Relaxed point defects in CuAlZn4Cd2S8 (P-42m)

Each is one defect in a periodic cell, named by the atoms that it adds and removes. Nearby atoms may have rearranged, and its site needn't be the most stable one. Unless it was free, the lattice is the bulk crystal's, which may come from another functional.

Li in place of one Zn atom (Al4Cd8Cu4LiS32Zn15, charge +1), relaxed in r2SCAN:
64
Lattice="10.9162 0 0 0 10.9162 0 0 0 11.0532" pbc="T T T"
Cu 5.421 5.469 0.024
Cu 5.509 10.905 0.031
S 1.482 1.29 1.137
S 9.433 4.174 1.128
S 1.361 6.855 1.225
S 6.826 6.865 1.244
S 4.089 9.511 1.245
S 9.553 9.515 1.224
S 6.826 1.451 1.273
S 4.093 4.008 1.268
Li 0.003 2.744 2.074
Zn 3.053 5.745 2.229
Zn 7.864 10.624 2.229
Zn 2.741 0.003 2.545
Zn 8.179 5.455 2.543
Zn 0.001 8.185 2.632
Zn 5.457 8.183 2.588
Zn 5.455 2.725 2.688
S 4.063 1.358 3.927
S 6.86 4.089 3.917
S 4.102 6.806 3.924
S 9.587 6.767 3.892
S 1.336 9.598 3.891
S 6.817 9.557 3.92
S 10.17 1.995 4.204
S 0.758 3.467 4.208
Cd 5.442 0.013 5.53
Cd 5.493 5.423 5.525
Cd 8.232 8.146 5.505
Cd 2.697 8.218 5.506
Cd 0.103 0.019 5.612
Cd 2.713 2.604 5.647
Cd 8.212 2.846 5.644
Cd 10.827 5.435 5.618
S 6.837 1.359 7.107
S 4.071 4.111 7.107
S 1.362 6.806 7.106
S 6.804 6.837 7.129
S 4.096 9.55 7.135
S 9.544 9.585 7.101
S 1.372 1.319 7.32
S 9.535 4.147 7.318
Zn 5.454 2.731 8.398
Zn 10.911 8.194 8.401
Zn 8.187 0.005 8.455
Zn 2.724 5.459 8.456
Zn 8.12 5.508 8.522
Zn 5.454 8.19 8.453
Zn 2.787 10.874 8.534
Zn 10.911 2.732 8.557
S 4.168 1.365 9.779
S 9.483 1.382 9.825
S 1.429 4.079 9.825
S 6.746 4.095 9.772
S 4.064 6.847 9.793
S 9.546 6.874 9.766
S 1.363 9.506 9.774
S 6.847 9.532 9.791
Al 2.765 2.662 11.007
Al 8.147 2.798 11.003
Cu 0.003 5.461 10.995
Al 2.718 8.209 11.018
Al 8.194 8.168 11.015
Cu 10.914 10.913 11.008

Li in place of one Zn atom (Al8Cd16Cu8LiS64Zn31, charge -1), relaxed in r2SCAN:
128
Lattice="-10.9162 -10.9162 0 10.9162 -10.9162 0 0 -10.9162 11.0532" pbc="T T T"
Cu 0.01 -21.811 0.009
Al -2.723 -19.072 0.021
Cu -0.006 -16.389 0.008
Al 2.723 -13.654 0.01
Al 8.193 -13.638 0.012
Cu 5.462 -10.909 -0.001
Al -8.192 -8.219 0.019
Cu -5.46 -5.46 0
S 1.414 -20.464 1.234
S 4.078 -17.761 1.247
S -1.412 -17.743 1.235
S -4.081 -14.983 1.244
S 6.84 -14.991 1.246
S -6.836 -12.31 1.242
S -1.383 -12.304 1.248
S 4.076 -12.302 1.244
S -4.071 -9.533 1.248
S 6.837 -9.531 1.249
S -1.385 -6.843 1.249
S 4.069 -6.844 1.245
S 1.381 -4.073 1.25
S 1.389 -15 1.253
S 9.526 -12.29 1.253
S 1.385 -9.534 1.251
Li -0.007 -19.109 2.589
Zn -2.722 -16.398 2.552
Zn 2.724 -16.398 2.619
Zn -0.004 -13.664 2.583
Zn -5.46 -13.646 2.573
Zn 5.456 -13.646 2.582
Zn -8.2 -10.897 2.551
Zn -2.733 -10.923 2.58
Zn 2.729 -10.924 2.583
Zn 8.185 -10.899 2.619
Zn -5.47 -8.188 2.583
Zn -0.002 -8.188 2.583
Zn 5.465 -8.187 2.582
Zn -2.734 -5.455 2.584
Zn 2.727 -5.456 2.58
Zn -0.001 -2.712 2.583
S 1.357 -23.186 3.901
S -1.398 -20.495 3.924
S 4.099 -20.478 3.9
S -4.111 -17.73 3.904
S 1.381 -17.715 3.921
S 6.812 -17.731 3.904
S -6.822 -15.014 3.899
S -1.37 -15.022 3.899
S 4.11 -15.006 3.899
S 9.553 -15.013 3.9
S -4.105 -12.279 3.903
S 1.352 -12.28 3.903
S 6.794 -12.288 3.903
S -1.362 -9.561 3.901
S 4.094 -9.562 3.901
S 1.352 -6.815 3.905
Cd -0.002 -27.274 5.531
Cd -2.728 -24.541 5.528
Cd 2.722 -24.545 5.522
Cd -5.447 -21.822 5.53
Cd -0.028 -21.803 5.505
Cd 5.454 -21.819 5.523
Cd -8.183 -19.101 5.531
Cd -2.715 -19.12 5.511
Cd 2.714 -19.073 5.508
Cd 8.187 -19.094 5.53
Cd -5.451 -16.366 5.523
Cd 0.03 -16.383 5.504
Cd 5.449 -16.365 5.531
Cd 2.732 -13.653 5.527
Cd -2.718 -13.648 5.524
Cd 0.005 -10.912 5.53
S 1.365 -20.48 7.146
S -1.355 -17.726 7.145
S 6.823 -15.014 7.149
S 4.104 -12.276 7.148
S 1.368 -25.934 7.158
S -1.345 -23.196 7.157
S 4.107 -23.192 7.156
S -4.097 -20.473 7.161
S 6.821 -20.476 7.153
S -6.808 -17.73 7.151
S 4.107 -17.735 7.158
S 9.567 -17.732 7.153
S -4.095 -15.015 7.159
S 1.356 -15.01 7.159
S -1.356 -12.271 7.158
S 1.362 -9.558 7.155
Zn 0.002 -19.102 8.449
Zn 0.003 -30.019 8.49
Zn -2.731 -27.293 8.476
Zn 2.729 -27.302 8.481
Zn -5.456 -24.561 8.469
Zn -0.004 -24.566 8.474
Zn 5.46 -24.56 8.476
Zn -8.18 -21.831 8.477
Zn -2.724 -21.837 8.464
Zn 2.723 -21.83 8.465
Zn 8.194 -21.821 8.483
Zn -5.454 -19.105 8.469
Zn 5.458 -19.1 8.469
Zn -2.717 -16.378 8.467
Zn 2.73 -16.371 8.463
Zn 0.007 -13.639 8.475
S 1.395 -28.68 9.81
S -1.385 -25.908 9.803
S 4.074 -25.905 9.806
S -4.071 -23.218 9.802
S 1.387 -23.224 9.804
S 6.845 -23.218 9.807
S 4.072 -20.451 9.8
S -6.826 -20.446 9.79
S -1.381 -20.446 9.799
S 9.525 -20.441 9.81
S -4.07 -17.757 9.802
S 1.383 -17.76 9.801
S 6.829 -17.761 9.791
S -1.385 -14.983 9.804
S 4.072 -14.989 9.8
S 1.386 -12.3 9.804
Cu -5.457 -21.831 11.047
Cu 0.002 -21.832 11.048
Al -2.729 -19.105 11.049
Al 2.728 -19.105 11.048
Cu 0 -16.37 11.049
Cu 5.46 -16.371 11.047
Al -2.73 -24.566 11.05
Al 2.729 -13.643 11.051
